Relaxed structures from a DFT study of CpH adsorbed on Ru(10-15)

They can include metastable forms and reference structures, such as a clean host or a free molecule. Learned potentials proposed many of the starting structures, and made any amorphous part.

A slab (C5H6Ru80), relaxed in rev-vdW-DF2 with the first 40 atoms held:
91
Lattice="12.5651 0 0 -1.1695 10.7792 0 0 0 25" pbc="T T F"
Ru 6.883 0.747 6
Ru 6.591 3.442 6
Ru 6.299 6.136 6
Ru 6.006 8.831 6
Ru 0.308 0.034 6.134
Ru 0.016 2.728 6.134
Ru -0.276 5.423 6.134
Ru -0.569 8.118 6.134
Ru 4.544 1.856 6.803
Ru 4.252 4.551 6.803
Ru 3.96 7.246 6.803
Ru 3.667 9.941 6.803
Ru 10.535 1.143 6.937
Ru 10.242 3.838 6.937
Ru 9.95 6.533 6.937
Ru 9.657 9.227 6.937
Ru 2.498 0.271 7.607
Ru 2.205 2.966 7.607
Ru 1.913 5.661 7.607
Ru 1.621 8.355 7.607
Ru 8.196 2.252 7.741
Ru 7.903 4.947 7.741
Ru 7.611 7.642 7.741
Ru 7.318 10.337 7.741
Ru 0.159 1.381 8.411
Ru -0.134 4.075 8.411
Ru -0.426 6.77 8.411
Ru -0.718 9.465 8.411
Ru 6.149 0.667 8.544
Ru 5.857 3.362 8.544
Ru 5.564 6.057 8.544
Ru 5.272 8.752 8.544
Ru 10.385 2.49 9.214
Ru 10.092 5.185 9.214
Ru 9.8 7.88 9.214
Ru 9.508 10.574 9.214
Ru 3.81 1.777 9.348
Ru 3.518 4.471 9.348
Ru 3.225 7.166 9.348
Ru 2.933 9.861 9.348
Ru 8.347 0.902 10.005
Ru 8.053 3.6 10.002
Ru 7.762 6.299 10.005
Ru 7.472 8.991 10.01
Ru 1.769 0.195 10.119
Ru 1.475 2.884 10.118
Ru 1.182 5.583 10.117
Ru 0.892 8.272 10.118
Ru 6.003 2.015 10.794
Ru 5.711 4.71 10.794
Ru 5.417 7.405 10.793
Ru 5.126 10.101 10.794
Ru 11.97 1.301 10.943
Ru 11.386 6.687 10.944
Ru 11.086 9.382 10.935
Ru 11.688 3.995 10.95
Ru 3.925 0.425 11.648
Ru 3.64 3.118 11.644
Ru 3.346 5.819 11.646
Ru 3.047 8.511 11.646
Ru 9.622 2.406 11.716
Ru 9.33 5.102 11.716
Ru 9.044 7.793 11.739
Ru 8.75 10.497 11.74
Ru 1.593 1.525 12.324
Ru 1.326 4.233 12.309
Ru 1.007 6.936 12.323
Ru 0.698 9.617 12.32
Ru 7.549 0.82 12.469
Ru 7.255 3.516 12.47
Ru 6.964 6.211 12.469
Ru 6.669 8.905 12.472
Ru 11.905 2.666 13.138
Ru 11.616 5.341 13.139
Ru 11.294 8.06 13.084
Ru 11.004 10.719 13.083
Ru 5.325 1.94 13.231
Ru 5.032 4.638 13.228
Ru 4.736 7.332 13.231
Ru 4.442 10.025 13.231
H 9.22 3.732 14.709
C 11.147 2.74 15.17
C -0.122 3.343 15.21
C -0.28 4.802 15.211
C 10.89 5.114 15.171
C 10.099 3.827 15.368
H 10.958 1.727 15.537
H 0.803 2.851 15.513
H 0.518 5.481 15.513
H 10.488 6.062 15.537
H 9.72 3.786 16.412

A slab (C5H6Ru80), relaxed in rev-vdW-DF2 with the first 40 atoms held:
91
Lattice="12.5651 0 0 -1.1695 10.7792 0 0 0 25" pbc="T T F"
Ru 6.883 0.747 6
Ru 6.591 3.442 6
Ru 6.299 6.136 6
Ru 6.006 8.831 6
Ru 0.308 0.034 6.134
Ru 0.016 2.728 6.134
Ru -0.276 5.423 6.134
Ru -0.569 8.118 6.134
Ru 4.544 1.856 6.803
Ru 4.252 4.551 6.803
Ru 3.96 7.246 6.803
Ru 3.667 9.941 6.803
Ru 10.535 1.143 6.937
Ru 10.242 3.838 6.937
Ru 9.95 6.533 6.937
Ru 9.657 9.227 6.937
Ru 2.498 0.271 7.607
Ru 2.205 2.966 7.607
Ru 1.913 5.661 7.607
Ru 1.621 8.355 7.607
Ru 8.196 2.252 7.741
Ru 7.903 4.947 7.741
Ru 7.611 7.642 7.741
Ru 7.318 10.337 7.741
Ru 0.159 1.381 8.411
Ru -0.134 4.075 8.411
Ru -0.426 6.77 8.411
Ru -0.718 9.465 8.411
Ru 6.149 0.667 8.544
Ru 5.857 3.362 8.544
Ru 5.564 6.057 8.544
Ru 5.272 8.752 8.544
Ru 10.385 2.49 9.214
Ru 10.092 5.185 9.214
Ru 9.8 7.88 9.214
Ru 9.508 10.574 9.214
Ru 3.81 1.777 9.348
Ru 3.518 4.471 9.348
Ru 3.225 7.166 9.348
Ru 2.933 9.861 9.348
Ru 8.344 0.905 10.004
Ru 8.053 3.605 10.006
Ru 7.766 6.296 10.01
Ru 7.47 8.986 10.005
Ru 1.768 0.191 10.121
Ru 1.475 2.886 10.121
Ru 1.187 5.579 10.115
Ru 0.895 8.278 10.115
Ru 6.001 2.015 10.795
Ru 5.712 4.711 10.793
Ru 5.42 7.406 10.794
Ru 5.126 10.1 10.794
Ru 11.976 1.3 10.93
Ru 11.676 3.993 10.941
Ru 11.381 6.688 10.939
Ru 11.09 9.384 10.942
Ru 3.931 0.425 11.648
Ru 3.637 3.122 11.649
Ru 3.345 5.818 11.645
Ru 3.054 8.509 11.645
Ru 9.62 2.404 11.714
Ru 9.339 5.098 11.742
Ru 9.044 7.803 11.743
Ru 8.741 10.494 11.716
Ru 1.611 1.538 12.312
Ru 1.302 4.252 12.319
Ru 0.996 6.923 12.315
Ru 0.721 9.599 12.319
Ru 7.548 0.821 12.469
Ru 7.257 3.516 12.47
Ru 6.964 6.21 12.472
Ru 6.673 8.904 12.471
Ru 11.897 2.636 13.126
Ru 11.603 5.371 13.085
Ru 11.315 8.022 13.084
Ru 11.015 10.758 13.125
Ru 5.325 1.943 13.232
Ru 5.029 4.637 13.23
Ru 4.74 7.33 13.232
Ru 4.447 10.025 13.231
H 1.926 1.568 14.949
C 11.384 0.499 15.128
C 11.228 1.954 15.129
C 0.21 0.182 15.227
C -0.045 2.559 15.228
H 10.271 2.446 15.311
H 9.384 10.594 15.309
C 0.979 1.466 15.514
H 0.106 3.562 15.63
H -0.599 10.012 15.629
H 1.263 1.496 16.588

A slab (C5H6Ru80), relaxed in rev-vdW-DF2 with the first 40 atoms held:
91
Lattice="12.5651 0 0 -1.1695 10.7792 0 0 0 25" pbc="T T F"
Ru 6.883 0.747 6
Ru 6.591 3.442 6
Ru 6.299 6.136 6
Ru 6.006 8.831 6
Ru 0.308 0.034 6.134
Ru 0.016 2.728 6.134
Ru -0.276 5.423 6.134
Ru -0.569 8.118 6.134
Ru 4.544 1.856 6.803
Ru 4.252 4.551 6.803
Ru 3.96 7.246 6.803
Ru 3.667 9.941 6.803
Ru 10.535 1.143 6.937
Ru 10.242 3.838 6.937
Ru 9.95 6.533 6.937
Ru 9.657 9.227 6.937
Ru 2.498 0.271 7.607
Ru 2.205 2.966 7.607
Ru 1.913 5.661 7.607
Ru 1.621 8.355 7.607
Ru 8.196 2.252 7.741
Ru 7.903 4.947 7.741
Ru 7.611 7.642 7.741
Ru 7.318 10.337 7.741
Ru 0.159 1.381 8.411
Ru -0.134 4.075 8.411
Ru -0.426 6.77 8.411
Ru -0.718 9.465 8.411
Ru 6.149 0.667 8.544
Ru 5.857 3.362 8.544
Ru 5.564 6.057 8.544
Ru 5.272 8.752 8.544
Ru 10.385 2.49 9.214
Ru 10.092 5.185 9.214
Ru 9.8 7.88 9.214
Ru 9.508 10.574 9.214
Ru 3.81 1.777 9.348
Ru 3.518 4.471 9.348
Ru 3.225 7.166 9.348
Ru 2.933 9.861 9.348
Ru 8.347 0.907 10.018
Ru 8.057 3.602 10.008
Ru 7.765 6.297 10.006
Ru 7.468 8.995 9.998
Ru 1.766 0.193 10.113
Ru 1.479 2.886 10.115
Ru 1.181 5.58 10.112
Ru 0.881 8.275 10.113
Ru 6.006 2.02 10.794
Ru 5.708 4.707 10.792
Ru 5.403 7.403 10.792
Ru 5.117 10.098 10.782
Ru 11.969 1.299 10.933
Ru 11.679 3.994 10.933
Ru 11.383 6.686 10.934
Ru 11.091 9.383 10.933
Ru 3.923 0.429 11.642
Ru 3.335 5.822 11.637
Ru 3.014 8.496 11.612
Ru 9.63 2.409 11.745
Ru 3.637 3.125 11.658
Ru 9.333 5.105 11.747
Ru 9.045 7.801 11.731
Ru 8.756 10.496 11.735
Ru 1.575 1.534 12.327
Ru 1.291 4.229 12.324
Ru 0.988 6.92 12.323
Ru 0.701 9.618 12.32
Ru 7.564 0.84 12.469
Ru 7.265 3.528 12.472
Ru 6.983 6.188 12.451
Ru 6.695 8.902 12.499
Ru 11.885 2.653 13.079
Ru 11.591 5.348 13.08
Ru 11.3 8.043 13.08
Ru 11.008 10.737 13.079
Ru 5.314 1.969 13.221
Ru 5.034 4.629 13.222
Ru 4.364 10.059 13.247
Ru 4.722 7.35 13.259
C 7.009 8.832 14.657
H 8.282 0.283 14.75
H 8.017 8.455 14.862
C 5.875 7.93 15.006
C 4.714 8.781 15.234
C 5.128 10.178 15.23
C 6.651 10.192 15.265
H 6.029 6.995 15.557
H 3.79 8.436 15.703
H 5.738 0.12 15.835
H 7.008 10.248 16.32

A slab (C5H6Ru80), relaxed in rev-vdW-DF2 with the first 40 atoms held:
91
Lattice="12.5651 0 0 -1.1695 10.7792 0 0 0 25" pbc="T T F"
Ru 6.883 0.747 6
Ru 6.591 3.442 6
Ru 6.299 6.136 6
Ru 6.006 8.831 6
Ru 0.308 0.034 6.134
Ru 0.016 2.728 6.134
Ru -0.276 5.423 6.134
Ru -0.569 8.118 6.134
Ru 4.544 1.856 6.803
Ru 4.252 4.551 6.803
Ru 3.96 7.246 6.803
Ru 3.667 9.941 6.803
Ru 10.535 1.143 6.937
Ru 10.242 3.838 6.937
Ru 9.95 6.533 6.937
Ru 9.657 9.227 6.937
Ru 2.498 0.271 7.607
Ru 2.205 2.966 7.607
Ru 1.913 5.661 7.607
Ru 1.621 8.355 7.607
Ru 8.196 2.252 7.741
Ru 7.903 4.947 7.741
Ru 7.611 7.642 7.741
Ru 7.318 10.337 7.741
Ru 0.159 1.381 8.411
Ru -0.134 4.075 8.411
Ru -0.426 6.77 8.411
Ru -0.718 9.465 8.411
Ru 6.149 0.667 8.544
Ru 5.857 3.362 8.544
Ru 5.564 6.057 8.544
Ru 5.272 8.752 8.544
Ru 10.385 2.49 9.214
Ru 10.092 5.185 9.214
Ru 9.8 7.88 9.214
Ru 9.508 10.574 9.214
Ru 3.81 1.777 9.348
Ru 3.518 4.471 9.348
Ru 3.225 7.166 9.348
Ru 2.933 9.861 9.348
Ru 8.346 0.909 10.021
Ru 8.057 3.601 10.006
Ru 7.759 6.3 10.002
Ru 7.465 8.991 10.017
Ru 1.767 0.194 10.11
Ru 1.479 2.888 10.113
Ru 1.182 5.583 10.11
Ru 0.886 8.275 10.111
Ru 6.003 2.024 10.796
Ru 5.712 4.707 10.793
Ru 5.399 7.399 10.779
Ru 5.123 10.095 10.784
Ru 11.972 1.3 10.931
Ru 11.681 3.994 10.931
Ru 11.385 6.687 10.932
Ru 11.093 9.384 10.932
Ru 3.925 0.425 11.641
Ru 3.033 8.492 11.612
Ru 9.634 2.415 11.744
Ru 3.634 3.125 11.657
Ru 9.336 5.106 11.742
Ru 3.341 5.822 11.654
Ru 9.054 7.792 11.731
Ru 8.77 10.496 11.721
Ru 1.58 1.534 12.324
Ru 1.293 4.232 12.322
Ru 0.986 6.919 12.325
Ru 0.705 9.618 12.316
Ru 6.973 6.2 12.446
Ru 7.554 0.851 12.475
Ru 7.26 3.537 12.467
Ru 6.737 8.932 12.554
Ru 11.887 2.652 13.078
Ru 11.591 5.348 13.079
Ru 11.302 8.045 13.08
Ru 11.021 10.739 13.079
Ru 5.294 1.975 13.22
Ru 5.027 4.638 13.224
Ru 4.705 7.339 13.238
Ru 4.376 10.057 13.257
H 8.075 0.785 14.574
C 7.348 9.372 14.588
H 8.422 9.232 14.731
C 6.445 8.26 14.782
H 6.791 7.269 15.083
C 5.109 8.781 15.113
C 6.681 10.617 15.147
C 5.205 10.242 15.195
H 4.381 8.213 15.704
H 4.542 10.777 15.883
H 8.246 0.07 16.161
